Relaxed structures: I4/mmm Ba2SnO4(001) on Pn-3m SiC2N4(100)

5 cells of Ba2SnO4(001) on 2 of SiC2N4(100), with [120] along [011]; the film is strained by +1.3% and +1.3% in the plane and −0.7% along its normal. The learned potential PET-MAD placed the film on the substrate, for up to three pairs of terminations. DFT then relaxed up to 6 Å on each side of the interface, with the rest of the substrate held and the rest of the film rigid, and the same atoms of each slab alone.

The strained slab of I4/mmm Ba2SnO4(001) alone (30 Ba, 60 O and 15 Sn atoms), relaxed in r2SCAN+rVV10:
105
Lattice="6.6394 6.6394 0 -6.6394 6.6394 0 0 0 30.24" pbc="T T F"
O 1.343 1.919 6.506
O -2.641 3.247 6.506
O 2.671 5.903 6.506
O -1.313 7.231 6.506
O 0.015 11.214 6.506
Ba 0.013 4.577 6.638
Ba -3.97 5.905 6.638
Ba 5.325 7.232 6.638
Ba 1.341 8.56 6.638
Ba -2.643 9.888 6.638
Sn 1.342 1.92 8.533
O -0.65 2.584 8.538
Sn -2.642 3.248 8.533
O 2.006 3.912 8.538
O -1.978 5.239 8.538
O 4.662 5.239 8.538
Sn 2.67 5.904 8.533
O -5.961 6.567 8.538
O 0.678 6.567 8.538
Sn -1.314 7.231 8.533
O -3.305 7.895 8.538
O 3.334 7.895 8.538
O -0.65 9.223 8.538
O 2.006 10.551 8.538
Sn 0.014 11.215 8.533
Ba 0.014 4.576 10.461
Ba -3.97 5.904 10.461
Ba 5.325 7.231 10.461
Ba 1.342 8.559 10.461
Ba -2.642 9.887 10.461
O 1.342 1.92 10.59
O -2.641 3.248 10.59
O 2.67 5.903 10.59
O -1.313 7.231 10.59
O 0.015 11.215 10.59
O 0.015 4.574 13.063
O -3.968 5.902 13.063
O 5.327 7.23 13.063
O 1.343 8.558 13.063
O -2.641 9.885 13.063
Ba 1.343 1.919 13.198
Ba -2.641 3.247 13.198
Ba 2.671 5.903 13.198
Ba -1.313 7.231 13.198
Ba 0.015 11.215 13.198
O -0.647 2.582 15.122
O 2.007 3.91 15.123
Sn 0.015 4.574 15.122
O -1.977 5.238 15.123
O 4.665 5.238 15.122
Sn -3.969 5.902 15.122
O -5.96 6.565 15.123
O 0.681 6.566 15.122
Sn 5.327 7.23 15.122
O -3.303 7.893 15.122
O 3.335 7.893 15.123
Sn 1.343 8.558 15.122
O -0.649 9.221 15.123
Sn -2.641 9.886 15.122
O 2.009 10.549 15.122
Ba 1.343 1.92 17.045
Ba -2.641 3.248 17.045
Ba 2.671 5.904 17.045
Ba -1.313 7.231 17.045
Ba 0.015 11.215 17.045
O 0.015 4.574 17.181
O -3.968 5.902 17.181
O 5.327 7.23 17.181
O 1.343 8.558 17.181
O -2.64 9.886 17.181
O 1.344 1.924 19.645
O -2.64 3.252 19.645
O 2.671 5.907 19.645
O -1.312 7.235 19.645
O 0.016 11.219 19.645
Ba 0.01 4.575 19.78
Ba -3.973 5.903 19.78
Ba 5.322 7.231 19.78
Ba 1.338 8.559 19.78
Ba -2.645 9.887 19.78
Sn 1.34 1.921 21.7
O -0.651 2.584 21.697
Sn -2.643 3.249 21.7
O 2.006 3.913 21.696
O -1.978 5.241 21.696
O 4.66 5.239 21.697
Sn 2.668 5.905 21.7
O -5.962 6.569 21.696
O 0.677 6.567 21.697
Sn -1.315 7.233 21.7
O -3.307 7.895 21.697
O 3.334 7.897 21.696
O -0.65 9.225 21.696
O 2.005 10.551 21.697
Sn 0.012 11.216 21.7
Ba 0.014 4.579 23.612
Ba -3.969 5.906 23.612
Ba 5.326 7.234 23.612
Ba 1.342 8.562 23.612
Ba -2.641 9.89 23.612
O 1.343 1.922 23.727
O -2.641 3.25 23.727
O 2.671 5.906 23.727
O -1.313 7.234 23.727
O 0.015 11.217 23.727
